Relaxed surfaces of NbW8 (R-3)

Miller indices refer to the conventional cell with roughly a = 7.8 Å, c = 8.3 Å. A slab's termination, or an adsorbate's site, needn't be the most stable one. Unless it was free, the lattice is the bulk crystal's, which may come from another functional.

A (10-10) slab (4 Nb and 32 W atoms), relaxed in r2SCAN:
36
Lattice="7.7946 0 0 0 8.2623 0 0 0 21.5471" pbc="T T F"
Nb 0.004 5.506 7.32
W 7.781 0.031 7.485
W 2.578 0.925 7.473
W 5.196 1.844 7.483
W 0.012 2.728 7.485
W 2.601 3.663 7.49
W 5.174 4.591 7.494
W 2.631 6.426 7.489
W 5.205 7.342 7.482
W 6.5 0.919 9.647
W 1.302 1.836 9.639
W 6.498 3.691 9.628
W 1.305 4.591 9.638
W 6.499 6.428 9.64
W 1.284 7.327 9.635
Nb 3.894 -0.001 9.656
W 3.901 2.768 9.65
W 3.897 5.494 9.653
W 2.595 0.918 11.908
W 5.192 1.836 11.9
Nb 0.003 2.755 11.891
W 2.613 3.689 11.912
W 5.193 4.588 11.907
W 0 5.522 11.895
W 2.593 6.426 11.909
W 5.194 7.325 11.919
W 7.791 8.249 11.897
W 3.885 0.026 14.062
W 6.496 0.91 14.064
W 1.32 1.829 14.074
W 3.911 2.723 14.062
W 6.487 3.675 14.065
W 1.266 4.591 14.058
W 6.518 6.425 14.054
W 1.296 7.354 14.057
Nb 3.893 5.51 14.227

A (10-10) slab with H added as an adsorbate (1 H, 4 Nb and 32 W atoms), relaxed in r2SCAN with the first 18 atoms held:
37
Lattice="7.7946 0 0 0 8.2623 0 0 0 21.5471" pbc="T T F"
Nb 0.004 5.506 6.07
W 7.781 0.031 6.235
W 2.578 0.925 6.223
W 5.196 1.844 6.233
W 0.012 2.728 6.235
W 2.601 3.663 6.24
W 5.174 4.591 6.244
W 2.631 6.426 6.239
W 5.205 7.342 6.232
Nb 3.894 -0.001 8.406
W 6.5 0.919 8.397
W 1.302 1.836 8.389
W 3.901 2.768 8.4
W 6.498 3.691 8.378
W 1.305 4.591 8.388
W 3.897 5.494 8.403
W 6.499 6.428 8.39
W 1.284 7.327 8.385
W 5.193 1.836 10.645
Nb 0.004 2.755 10.636
W 7.793 5.522 10.642
W 7.789 8.251 10.639
W 2.6 0.917 10.658
W 2.612 3.688 10.657
W 5.191 4.585 10.657
W 2.591 6.425 10.662
W 5.195 7.326 10.666
W 3.903 0.033 12.821
W 6.5 0.903 12.806
W 1.323 1.836 12.819
W 3.903 2.716 12.811
W 6.476 3.669 12.813
W 1.259 4.573 12.802
W 6.526 6.424 12.799
W 1.283 7.342 12.826
Nb 3.9 5.497 12.985
H 2.918 7.117 13.952

A (10-10) slab with H added as an adsorbate (1 H, 4 Nb and 32 W atoms), relaxed in r2SCAN with the first 18 atoms held:
37
Lattice="7.7946 0 0 0 8.2623 0 0 0 21.5471" pbc="T T F"
Nb 0.004 5.506 6.07
W 7.781 0.031 6.235
W 2.578 0.925 6.223
W 5.196 1.844 6.233
W 0.012 2.728 6.235
W 2.601 3.663 6.24
W 5.174 4.591 6.244
W 2.631 6.426 6.239
W 5.205 7.342 6.232
Nb 3.894 -0.001 8.406
W 6.5 0.919 8.397
W 1.302 1.836 8.389
W 3.901 2.768 8.4
W 6.498 3.691 8.378
W 1.305 4.591 8.388
W 3.897 5.494 8.403
W 6.499 6.428 8.39
W 1.284 7.327 8.385
W 5.19 1.837 10.647
Nb 0.003 2.752 10.643
W 0.004 5.521 10.642
W 7.79 8.25 10.644
W 2.593 0.915 10.655
W 2.615 3.691 10.66
W 5.193 4.59 10.653
W 2.593 6.427 10.654
W 5.196 7.325 10.664
W 3.865 0.025 12.808
W 6.473 0.886 12.812
W 1.318 1.819 12.842
W 3.92 2.728 12.805
W 6.483 3.666 12.833
W 1.281 4.601 12.81
W 6.525 6.423 12.799
W 1.287 7.351 12.806
Nb 3.901 5.512 12.972
H 0.387 3.293 13.891

A (10-10) slab with H added as an adsorbate (1 H, 4 Nb and 32 W atoms), relaxed in r2SCAN with the first 18 atoms held:
37
Lattice="7.7946 0 0 0 8.2623 0 0 0 21.5471" pbc="T T F"
Nb 0.004 5.506 6.07
W 7.781 0.031 6.235
W 2.578 0.925 6.223
W 5.196 1.844 6.233
W 0.012 2.728 6.235
W 2.601 3.663 6.24
W 5.174 4.591 6.244
W 2.631 6.426 6.239
W 5.205 7.342 6.232
Nb 3.894 -0.001 8.406
W 6.5 0.919 8.397
W 1.302 1.836 8.389
W 3.901 2.768 8.4
W 6.498 3.691 8.378
W 1.305 4.591 8.388
W 3.897 5.494 8.403
W 6.499 6.428 8.39
W 1.284 7.327 8.385
W 5.191 1.833 10.646
Nb 7.793 2.754 10.639
W 7.792 5.523 10.636
W 0.001 8.251 10.641
W 2.597 0.917 10.655
W 2.61 3.686 10.663
W 5.192 4.588 10.657
W 2.595 6.422 10.66
W 5.2 7.329 10.662
W 3.884 0.038 12.811
W 6.473 0.908 12.815
W 1.286 1.797 12.813
W 3.889 2.722 12.841
W 6.493 3.677 12.814
W 1.267 4.581 12.835
W 6.535 6.426 12.795
W 1.303 7.343 12.807
Nb 3.913 5.521 12.962
H 2.853 4.041 13.917

A (10-10) slab with Cl added as an adsorbate (1 Cl, 4 Nb and 32 W atoms), relaxed in r2SCAN with the first 18 atoms held:
37
Lattice="7.7946 0 0 0 8.2623 0 0 0 21.5471" pbc="T T F"
Nb 0.004 5.506 6.07
W 7.781 0.031 6.235
W 2.578 0.925 6.223
W 5.196 1.844 6.233
W 0.012 2.728 6.235
W 2.601 3.663 6.24
W 5.174 4.591 6.244
W 2.631 6.426 6.239
W 5.205 7.342 6.232
Nb 3.894 -0.001 8.406
W 6.5 0.919 8.397
W 1.302 1.836 8.389
W 3.901 2.768 8.4
W 6.498 3.691 8.378
W 1.305 4.591 8.388
W 3.897 5.494 8.403
W 6.499 6.428 8.39
W 1.284 7.327 8.385
W 5.188 1.834 10.643
Nb 0.006 2.755 10.636
W 5.196 4.58 10.646
W 0.001 5.524 10.644
W 7.781 8.251 10.63
W 2.597 0.91 10.666
W 2.615 3.69 10.657
W 2.594 6.427 10.675
W 5.193 7.32 10.673
W 3.933 0.06 12.848
W 6.5 0.899 12.798
W 1.318 1.845 12.809
W 3.898 2.712 12.81
W 6.467 3.676 12.809
W 1.248 4.55 12.805
W 6.534 6.422 12.796
W 1.261 7.337 12.834
Nb 3.907 5.478 13.004
Cl 2.939 7.1 14.782

A (10-10) slab with Cl added as an adsorbate (1 Cl, 4 Nb and 32 W atoms), relaxed in r2SCAN with the first 18 atoms held:
37
Lattice="7.7946 0 0 0 8.2623 0 0 0 21.5471" pbc="T T F"
Nb 0.004 5.506 6.07
W 7.781 0.031 6.235
W 2.578 0.925 6.223
W 5.196 1.844 6.233
W 0.012 2.728 6.235
W 2.601 3.663 6.24
W 5.174 4.591 6.244
W 2.631 6.426 6.239
W 5.205 7.342 6.232
Nb 3.894 -0.001 8.406
W 6.5 0.919 8.397
W 1.302 1.836 8.389
W 3.901 2.768 8.4
W 6.498 3.691 8.378
W 1.305 4.591 8.388
W 3.897 5.494 8.403
W 6.499 6.428 8.39
W 1.284 7.327 8.385
W 5.199 1.827 10.634
Nb 0.005 2.759 10.643
W 7.782 5.526 10.627
W 0.006 8.254 10.64
W 2.6 0.92 10.657
W 2.611 3.688 10.674
W 5.189 4.582 10.66
W 2.591 6.417 10.661
W 5.195 7.324 10.661
W 3.879 0.029 12.804
W 6.471 0.915 12.802
W 1.273 1.773 12.823
W 6.503 3.681 12.805
W 1.248 4.592 12.849
W 6.524 6.412 12.785
W 1.304 7.35 12.795
W 3.901 2.705 12.85
Nb 3.911 5.526 12.991
Cl 2.851 4.023 14.785

A (10-10) slab with Cl added as an adsorbate (1 Cl, 4 Nb and 32 W atoms), relaxed in r2SCAN with the first 18 atoms held:
37
Lattice="7.7946 0 0 0 8.2623 0 0 0 21.5471" pbc="T T F"
Nb 0.004 5.506 6.07
W 7.781 0.031 6.235
W 2.578 0.925 6.223
W 5.196 1.844 6.233
W 0.012 2.728 6.235
W 2.601 3.663 6.24
W 5.174 4.591 6.244
W 2.631 6.426 6.239
W 5.205 7.342 6.232
Nb 3.894 -0.001 8.406
W 6.5 0.919 8.397
W 1.302 1.836 8.389
W 3.901 2.768 8.4
W 6.498 3.691 8.378
W 1.305 4.591 8.388
W 3.897 5.494 8.403
W 6.499 6.428 8.39
W 1.284 7.327 8.385
W 5.21 1.83 10.628
Nb 0.014 2.76 10.647
W 7.785 5.532 10.624
W 0.006 8.257 10.64
W 2.597 0.924 10.666
W 2.615 3.689 10.67
W 5.19 4.581 10.661
W 2.591 6.419 10.661
W 5.187 7.319 10.667
W 3.881 0.006 12.799
W 6.491 0.927 12.797
W 3.955 2.716 12.829
W 6.479 3.677 12.808
W 1.242 4.638 12.829
W 6.526 6.419 12.783
W 1.305 7.366 12.803
W 1.294 1.797 12.857
Nb 3.905 5.53 13.006
Cl 2.339 3.319 14.7

A (2-1-13) slab (4 Nb and 32 W atoms), relaxed in r2SCAN:
36
Lattice="5.2761 0 0 -0.4816 12.2114 0 0 0 21.5479" pbc="T T F"
Nb 4.302 9.5 7.334
W 0.015 0.03 7.497
W 2.876 1.353 7.471
W 0.5 2.717 7.473
W 3.358 4.061 7.484
W 0.949 5.421 7.484
W 3.808 6.752 7.493
W 1.445 8.131 7.49
W 1.886 10.87 7.494
W 1.911 3.393 9.649
W 4.801 4.751 9.641
W 2.386 6.1 9.635
W -0.01 7.475 9.622
W 2.867 8.826 9.634
W 0.476 10.18 9.646
W 3.352 11.512 9.644
W 1.442 0.67 9.66
Nb 4.313 2.031 9.663
W 2.879 1.34 11.926
W 0.482 2.716 11.913
W 3.344 4.064 11.907
W 0.957 5.423 11.899
Nb 3.831 6.785 11.885
W 1.426 8.145 11.888
W 4.31 9.514 11.904
W 1.91 10.847 11.901
W -0.48 12.201 11.914
W 1.423 0.684 14.058
W 4.337 2.064 14.055
W 1.919 3.395 14.064
W 4.786 4.754 14.064
W 2.368 6.099 14.075
W -0.007 7.462 14.077
W 2.853 8.785 14.051
W 0.501 10.156 14.054
Nb 3.36 11.527 14.214

A (2-1-13) slab with H added as an adsorbate (1 H, 8 Nb and 64 W atoms), relaxed in r2SCAN with the first 36 atoms held:
73
Lattice="10.5522 0 0 -0.4816 12.2114 0 0 0 21.5479" pbc="T T F"
Nb 4.302 9.5 6.084
Nb 9.578 9.5 6.084
W 0.015 0.03 6.247
W 5.291 0.03 6.247
W 2.876 1.353 6.221
W 8.152 1.353 6.221
W 0.5 2.717 6.223
W 5.776 2.717 6.223
W 3.358 4.061 6.234
W 8.634 4.061 6.234
W 0.949 5.421 6.234
W 6.225 5.421 6.234
W 3.808 6.752 6.243
W 9.084 6.752 6.243
W 1.445 8.131 6.24
W 6.722 8.131 6.24
W 1.886 10.87 6.244
W 7.162 10.87 6.244
W 1.442 0.67 8.41
W 6.718 0.67 8.41
Nb 4.313 2.031 8.413
Nb 9.589 2.031 8.413
W 1.911 3.393 8.399
W 7.187 3.393 8.399
W 4.801 4.751 8.391
W 10.077 4.751 8.391
W 2.386 6.1 8.385
W 7.662 6.1 8.385
W -0.01 7.475 8.372
W 5.266 7.475 8.372
W 2.867 8.826 8.384
W 8.143 8.826 8.384
W 0.476 10.18 8.396
W 5.752 10.18 8.396
W 3.352 11.512 8.394
W 8.628 11.512 8.394
W 6.236 5.423 10.648
Nb 3.833 6.783 10.635
Nb 9.11 6.782 10.633
W 1.427 8.144 10.64
W 6.706 8.143 10.638
W 7.187 10.846 10.649
W 2.875 1.342 10.68
W 8.152 1.343 10.676
W 0.48 2.719 10.662
W 5.756 2.717 10.663
W 3.343 4.065 10.655
W 8.617 4.063 10.657
W 0.959 5.422 10.651
W 4.314 9.512 10.658
W 9.589 9.511 10.655
W 1.911 10.847 10.659
W -0.481 12.204 10.668
W 4.797 12.2 10.664
W 1.411 0.702 12.821
W 6.685 0.684 12.806
W 4.326 2.07 12.805
W 9.607 2.068 12.804
W 1.913 3.394 12.815
W 7.186 3.395 12.817
W 4.787 4.757 12.816
W 10.063 4.751 12.819
W 2.376 6.093 12.833
W 7.651 6.096 12.827
W 0.004 7.466 12.824
W 5.282 7.456 12.828
W 2.875 8.763 12.801
W 8.149 8.784 12.799
W 0.509 10.14 12.828
W 5.785 10.149 12.804
Nb 3.377 11.525 12.975
Nb 8.624 11.534 12.958
H 1.472 11.471 13.948

A (2-1-13) slab with H added as an adsorbate (1 H, 8 Nb and 64 W atoms), relaxed in r2SCAN with the first 36 atoms held:
73
Lattice="10.5522 0 0 -0.4816 12.2114 0 0 0 21.5479" pbc="T T F"
Nb 4.302 9.5 6.084
Nb 9.578 9.5 6.084
W 0.015 0.03 6.247
W 5.291 0.03 6.247
W 2.876 1.353 6.221
W 8.152 1.353 6.221
W 0.5 2.717 6.223
W 5.776 2.717 6.223
W 3.358 4.061 6.234
W 8.634 4.061 6.234
W 0.949 5.421 6.234
W 6.225 5.421 6.234
W 3.808 6.752 6.243
W 9.084 6.752 6.243
W 1.445 8.131 6.24
W 6.722 8.131 6.24
W 1.886 10.87 6.244
W 7.162 10.87 6.244
W 1.442 0.67 8.41
W 6.718 0.67 8.41
Nb 4.313 2.031 8.413
Nb 9.589 2.031 8.413
W 1.911 3.393 8.399
W 7.187 3.393 8.399
W 4.801 4.751 8.391
W 10.077 4.751 8.391
W 2.386 6.1 8.385
W 7.662 6.1 8.385
W -0.01 7.475 8.372
W 5.266 7.475 8.372
W 2.867 8.826 8.384
W 8.143 8.826 8.384
W 0.476 10.18 8.396
W 5.752 10.18 8.396
W 3.352 11.512 8.394
W 8.628 11.512 8.394
Nb 3.831 6.782 10.644
Nb 9.108 6.783 10.635
W 1.423 8.149 10.641
W 6.701 8.141 10.638
W 2.88 1.339 10.676
W 8.157 1.341 10.674
W 0.484 2.714 10.662
W 5.761 2.715 10.663
W 3.345 4.061 10.659
W 8.624 4.063 10.659
W 0.961 5.42 10.651
W 6.238 5.421 10.652
W 4.304 9.516 10.66
W 9.582 9.516 10.655
W 7.184 10.847 10.651
W 1.908 10.851 10.65
W 4.795 12.204 10.662
W 10.07 12.2 10.663
W 1.421 0.679 12.809
W 6.7 0.685 12.808
W 4.343 2.058 12.812
W 9.619 2.064 12.804
W 1.927 3.39 12.816
W 7.205 3.385 12.818
W 4.803 4.724 12.813
W 10.08 4.756 12.814
W 7.644 6.09 12.829
W -0.013 7.472 12.822
W 5.283 7.454 12.847
W 2.84 8.805 12.809
W 8.115 8.782 12.799
W 0.497 10.162 12.803
W 5.766 10.165 12.802
W 2.366 6.082 12.851
Nb 3.356 11.535 12.969
Nb 8.628 11.528 12.967
H 3.544 7.38 13.882

A (2-1-13) slab with H added as an adsorbate (1 H, 8 Nb and 64 W atoms), relaxed in r2SCAN with the first 36 atoms held:
73
Lattice="10.5522 0 0 -0.4816 12.2114 0 0 0 21.5479" pbc="T T F"
Nb 4.302 9.5 6.084
Nb 9.578 9.5 6.084
W 0.015 0.03 6.247
W 5.291 0.03 6.247
W 2.876 1.353 6.221
W 8.152 1.353 6.221
W 0.5 2.717 6.223
W 5.776 2.717 6.223
W 3.358 4.061 6.234
W 8.634 4.061 6.234
W 0.949 5.421 6.234
W 6.225 5.421 6.234
W 3.808 6.752 6.243
W 9.084 6.752 6.243
W 1.445 8.131 6.24
W 6.722 8.131 6.24
W 1.886 10.87 6.244
W 7.162 10.87 6.244
W 1.442 0.67 8.41
W 6.718 0.67 8.41
Nb 4.313 2.031 8.413
Nb 9.589 2.031 8.413
W 1.911 3.393 8.399
W 7.187 3.393 8.399
W 4.801 4.751 8.391
W 10.077 4.751 8.391
W 2.386 6.1 8.385
W 7.662 6.1 8.385
W -0.01 7.475 8.372
W 5.266 7.475 8.372
W 2.867 8.826 8.384
W 8.143 8.826 8.384
W 0.476 10.18 8.396
W 5.752 10.18 8.396
W 3.352 11.512 8.394
W 8.628 11.512 8.394
W 0.96 5.421 10.648
W 6.236 5.424 10.65
Nb 3.832 6.782 10.638
Nb 9.111 6.783 10.636
W 1.428 8.143 10.637
W 6.706 8.145 10.64
W 2.874 1.347 10.674
W 8.15 1.34 10.677
W 0.479 2.716 10.663
W 5.756 2.72 10.661
W 3.343 4.063 10.656
W 8.621 4.065 10.655
W 4.312 9.511 10.662
W 9.588 9.516 10.656
W 1.911 10.848 10.658
W 7.188 10.845 10.652
W 4.792 12.201 10.668
W 10.069 12.204 10.663
W 1.411 0.696 12.807
W 6.681 0.686 12.806
W 4.326 2.078 12.808
W 9.601 2.063 12.807
W 1.917 3.39 12.818
W 7.195 3.392 12.814
W 4.792 4.747 12.823
W 10.068 4.758 12.815
W 2.378 6.098 12.828
W 7.66 6.088 12.83
W 5.294 7.423 12.823
W 0.016 7.467 12.823
W 2.864 8.774 12.835
W 8.132 8.782 12.801
W 5.78 10.141 12.831
W 0.503 10.168 12.801
Nb 8.621 11.523 12.964
Nb 3.346 11.552 12.956
H 4.1 9.915 13.9

A (2-1-13) slab with Cl added as an adsorbate (1 Cl, 8 Nb and 64 W atoms), relaxed in r2SCAN with the first 36 atoms held:
73
Lattice="10.5522 0 0 -0.4816 12.2114 0 0 0 21.5479" pbc="T T F"
Nb 4.302 9.5 6.084
Nb 9.578 9.5 6.084
W 0.015 0.03 6.247
W 5.291 0.03 6.247
W 2.876 1.353 6.221
W 8.152 1.353 6.221
W 0.5 2.717 6.223
W 5.776 2.717 6.223
W 3.358 4.061 6.234
W 8.634 4.061 6.234
W 0.949 5.421 6.234
W 6.225 5.421 6.234
W 3.808 6.752 6.243
W 9.084 6.752 6.243
W 1.445 8.131 6.24
W 6.722 8.131 6.24
W 1.886 10.87 6.244
W 7.162 10.87 6.244
W 1.442 0.67 8.41
W 6.718 0.67 8.41
Nb 4.313 2.031 8.413
Nb 9.589 2.031 8.413
W 1.911 3.393 8.399
W 7.187 3.393 8.399
W 4.801 4.751 8.391
W 10.077 4.751 8.391
W 2.386 6.1 8.385
W 7.662 6.1 8.385
W -0.01 7.475 8.372
W 5.266 7.475 8.372
W 2.867 8.826 8.384
W 8.143 8.826 8.384
W 0.476 10.18 8.396
W 5.752 10.18 8.396
W 3.352 11.512 8.394
W 8.628 11.512 8.394
W 6.232 5.425 10.643
Nb 3.83 6.782 10.634
Nb 9.108 6.785 10.633
W 1.427 8.141 10.634
W 6.701 8.145 10.634
W 1.909 10.84 10.645
W 2.879 1.339 10.689
W 8.164 1.336 10.671
W 0.482 2.718 10.661
W 5.755 2.712 10.676
W 3.344 4.061 10.654
W 8.616 4.064 10.656
W 0.954 5.421 10.65
W 4.307 9.514 10.659
W 9.587 9.514 10.656
W 7.187 10.849 10.653
W -0.479 12.2 10.663
W 4.795 12.204 10.683
W 1.41 0.685 12.801
W 6.727 0.657 12.83
W 4.294 2.115 12.848
W 9.603 2.069 12.798
W 1.913 3.394 12.815
W 7.197 3.408 12.801
W 4.788 4.75 12.813
W 10.061 4.759 12.815
W 2.367 6.093 12.83
W 7.645 6.106 12.825
W 0 7.465 12.826
W 5.271 7.456 12.83
W 2.858 8.779 12.805
W 8.142 8.776 12.804
W 5.791 10.106 12.799
W 0.52 10.155 12.797
Nb 3.339 11.499 13.005
Nb 8.629 11.518 12.967
Cl 5.023 0.747 14.796

A (2-1-13) slab with Cl added as an adsorbate (1 Cl, 8 Nb and 64 W atoms), relaxed in r2SCAN with the first 36 atoms held:
73
Lattice="10.5522 0 0 -0.4816 12.2114 0 0 0 21.5479" pbc="T T F"
Nb 4.302 9.5 6.084
Nb 9.578 9.5 6.084
W 0.015 0.03 6.247
W 5.291 0.03 6.247
W 2.876 1.353 6.221
W 8.152 1.353 6.221
W 0.5 2.717 6.223
W 5.776 2.717 6.223
W 3.358 4.061 6.234
W 8.634 4.061 6.234
W 0.949 5.421 6.234
W 6.225 5.421 6.234
W 3.808 6.752 6.243
W 9.084 6.752 6.243
W 1.445 8.131 6.24
W 6.722 8.131 6.24
W 1.886 10.87 6.244
W 7.162 10.87 6.244
W 1.442 0.67 8.41
W 6.718 0.67 8.41
Nb 4.313 2.031 8.413
Nb 9.589 2.031 8.413
W 1.911 3.393 8.399
W 7.187 3.393 8.399
W 4.801 4.751 8.391
W 10.077 4.751 8.391
W 2.386 6.1 8.385
W 7.662 6.1 8.385
W -0.01 7.475 8.372
W 5.266 7.475 8.372
W 2.867 8.826 8.384
W 8.143 8.826 8.384
W 0.476 10.18 8.396
W 5.752 10.18 8.396
W 3.352 11.512 8.394
W 8.628 11.512 8.394
W 0.96 5.42 10.646
W 6.234 5.425 10.649
Nb 3.832 6.785 10.642
Nb 9.108 6.782 10.633
W 1.423 8.136 10.63
W 6.704 8.149 10.644
W 7.194 10.846 10.645
W 2.877 1.341 10.672
W 8.151 1.341 10.675
W 0.478 2.715 10.663
W 5.756 2.719 10.658
W 3.343 4.063 10.655
W 8.622 4.064 10.656
W 4.31 9.512 10.674
W 9.588 9.517 10.654
W 1.913 10.843 10.663
W -0.481 12.206 10.659
W 4.793 12.195 10.673
W 1.417 0.69 12.804
W 6.686 0.694 12.797
W 4.333 2.067 12.804
W 9.605 2.062 12.807
W 1.92 3.39 12.816
W 7.194 3.391 12.813
W 4.787 4.746 12.819
W 10.071 4.753 12.813
W 2.377 6.104 12.828
W 7.662 6.088 12.828
W 5.303 7.399 12.827
W 0.011 7.462 12.813
W 2.851 8.757 12.848
W 8.124 8.783 12.799
W 5.793 10.132 12.842
W 0.493 10.17 12.79
Nb 8.621 11.531 12.953
Nb 3.344 11.561 12.988
Cl 4.094 9.937 14.793

A (2-1-13) slab with Cl added as an adsorbate (1 Cl, 8 Nb and 64 W atoms), relaxed in r2SCAN with the first 36 atoms held:
73
Lattice="10.5522 0 0 -0.4816 12.2114 0 0 0 21.5479" pbc="T T F"
Nb 4.302 9.5 6.084
Nb 9.578 9.5 6.084
W 0.015 0.03 6.247
W 5.291 0.03 6.247
W 2.876 1.353 6.221
W 8.152 1.353 6.221
W 0.5 2.717 6.223
W 5.776 2.717 6.223
W 3.358 4.061 6.234
W 8.634 4.061 6.234
W 0.949 5.421 6.234
W 6.225 5.421 6.234
W 3.808 6.752 6.243
W 9.084 6.752 6.243
W 1.445 8.131 6.24
W 6.722 8.131 6.24
W 1.886 10.87 6.244
W 7.162 10.87 6.244
W 1.442 0.67 8.41
W 6.718 0.67 8.41
Nb 4.313 2.031 8.413
Nb 9.589 2.031 8.413
W 1.911 3.393 8.399
W 7.187 3.393 8.399
W 4.801 4.751 8.391
W 10.077 4.751 8.391
W 2.386 6.1 8.385
W 7.662 6.1 8.385
W -0.01 7.475 8.372
W 5.266 7.475 8.372
W 2.867 8.826 8.384
W 8.143 8.826 8.384
W 0.476 10.18 8.396
W 5.752 10.18 8.396
W 3.352 11.512 8.394
W 8.628 11.512 8.394
W 0.957 5.427 10.649
W 6.236 5.422 10.648
Nb 3.827 6.78 10.631
W 6.688 8.144 10.624
W 1.918 10.859 10.638
W 2.877 1.346 10.674
W 8.158 1.336 10.678
W 0.482 2.716 10.662
W 5.757 2.714 10.663
W 3.346 4.065 10.657
W 8.622 4.064 10.653
Nb 9.108 6.792 10.652
W 1.421 8.15 10.653
W 4.306 9.515 10.652
W 9.585 9.517 10.673
W 7.187 10.844 10.66
W -0.481 12.198 10.671
W 4.799 12.205 10.661
W 1.416 0.684 12.811
W 6.69 0.686 12.809
W 4.329 2.067 12.806
W 9.616 2.064 12.808
W 1.916 3.399 12.815
W 7.199 3.388 12.812
W 4.789 4.752 12.814
W 10.054 4.761 12.817
W 2.371 6.1 12.829
W 7.642 6.085 12.822
W 5.28 7.459 12.814
W 2.867 8.783 12.791
W 8.08 8.798 12.827
W 0.519 10.198 12.828
W 5.776 10.164 12.804
W 0.022 7.414 12.862
Nb 3.347 11.534 12.951
Nb 8.616 11.568 12.992
Cl 9.811 8.984 14.711

A (2-1-13) slab with Cl added as an adsorbate (1 Cl, 8 Nb and 64 W atoms), relaxed in r2SCAN with the first 36 atoms held:
73
Lattice="10.5522 0 0 -0.4816 12.2114 0 0 0 21.5479" pbc="T T F"
Nb 4.302 9.5 6.084
Nb 9.578 9.5 6.084
W 0.015 0.03 6.247
W 5.291 0.03 6.247
W 2.876 1.353 6.221
W 8.152 1.353 6.221
W 0.5 2.717 6.223
W 5.776 2.717 6.223
W 3.358 4.061 6.234
W 8.634 4.061 6.234
W 0.949 5.421 6.234
W 6.225 5.421 6.234
W 3.808 6.752 6.243
W 9.084 6.752 6.243
W 1.445 8.131 6.24
W 6.722 8.131 6.24
W 1.886 10.87 6.244
W 7.162 10.87 6.244
W 1.442 0.67 8.41
W 6.718 0.67 8.41
Nb 4.313 2.031 8.413
Nb 9.589 2.031 8.413
W 1.911 3.393 8.399
W 7.187 3.393 8.399
W 4.801 4.751 8.391
W 10.077 4.751 8.391
W 2.386 6.1 8.385
W 7.662 6.1 8.385
W -0.01 7.475 8.372
W 5.266 7.475 8.372
W 2.867 8.826 8.384
W 8.143 8.826 8.384
W 0.476 10.18 8.396
W 5.752 10.18 8.396
W 3.352 11.512 8.394
W 8.628 11.512 8.394
W 0.957 5.422 10.649
W 6.234 5.424 10.65
Nb 3.832 6.785 10.635
Nb 9.11 6.785 10.637
W 1.431 8.142 10.636
W 6.702 8.146 10.64
W 1.908 10.845 10.641
W 2.887 1.322 10.689
W 8.153 1.34 10.682
W 0.482 2.715 10.665
W 5.752 2.719 10.663
W 3.344 4.062 10.657
W 8.617 4.062 10.66
W 4.302 9.531 10.669
W 9.588 9.515 10.66
W 7.187 10.843 10.652
W -0.482 12.206 10.664
W 4.798 12.204 10.654
W 1.416 0.688 12.805
W 6.699 0.685 12.781
W 4.328 2.073 12.803
W 9.611 2.067 12.81
W 1.914 3.396 12.811
W 7.193 3.396 12.816
W 4.783 4.756 12.817
W 10.06 4.756 12.817
W 2.371 6.096 12.827
W 7.646 6.095 12.827
W -0.004 7.46 12.827
W 5.274 7.46 12.824
W 2.857 8.777 12.797
W 8.131 8.781 12.804
W 0.498 10.156 12.777
W 5.781 10.151 12.801
Nb 8.635 11.526 12.965
Nb 3.359 11.527 13.184
Cl 3.363 11.532 15.518
